Relaxed structures: SnSe2

In SnSe2, every Sn atom was replaced by V or Hf. Each began in the structure of SnSe2, and the atoms and the lattice relaxed within its symmetry.

HfSe2 (R-3m), relaxed in r2SCAN+D3(BJ) (VASP):
{"group": "R-3m", "cell": {"a": 3.746, "c": 56.282}, "sites": [["Hf", "3a", 0, 0, 0], ["Hf", "6c", 0, 0, 0.4449], ["Se", "6c", 0, 0, 0.1392], ["Se", "6c", 0, 0, 0.2494], ["Se", "6c", 0, 0, 0.3609]]}

HfSe2 (R-3m), relaxed in rev-vdW-DF2 (VASP):
{"group": "R-3m", "cell": {"a": 3.737, "c": 56.072}, "sites": [["Hf", "3a", 0, 0, 0], ["Hf", "6c", 0, 0, 0.445], ["Se", "6c", 0, 0, 0.1399], ["Se", "6c", 0, 0, 0.2499], ["Se", "6c", 0, 0, 0.3615]]}

VSe2 (R-3m), held on the lattice of SnSe2, spin-polarized, relaxed in r2SCAN+D3(BJ) (VASP):
{"group": "R-3m", "cell": {"a": 3.826, "c": 55.922}, "sites": [["Se", "6c", 0, 0, 0.1385], ["Se", "6c", 0, 0, 0.2432], ["Se", "6c", 0, 0, 0.3576], ["V", "3a", 0, 0, 0], ["V", "6c", 0, 0, 0.4474]]}

VSe2 (R-3m), held on the lattice of SnSe2, spin-polarized, relaxed in rev-vdW-DF2 (VASP):
{"group": "R-3m", "cell": {"a": 3.866, "c": 54.641}, "sites": [["Se", "6c", 0, 0, 0.1388], ["Se", "6c", 0, 0, 0.2435], ["Se", "6c", 0, 0, 0.3579], ["V", "3a", 0, 0, 0], ["V", "6c", 0, 0, 0.4474]]}
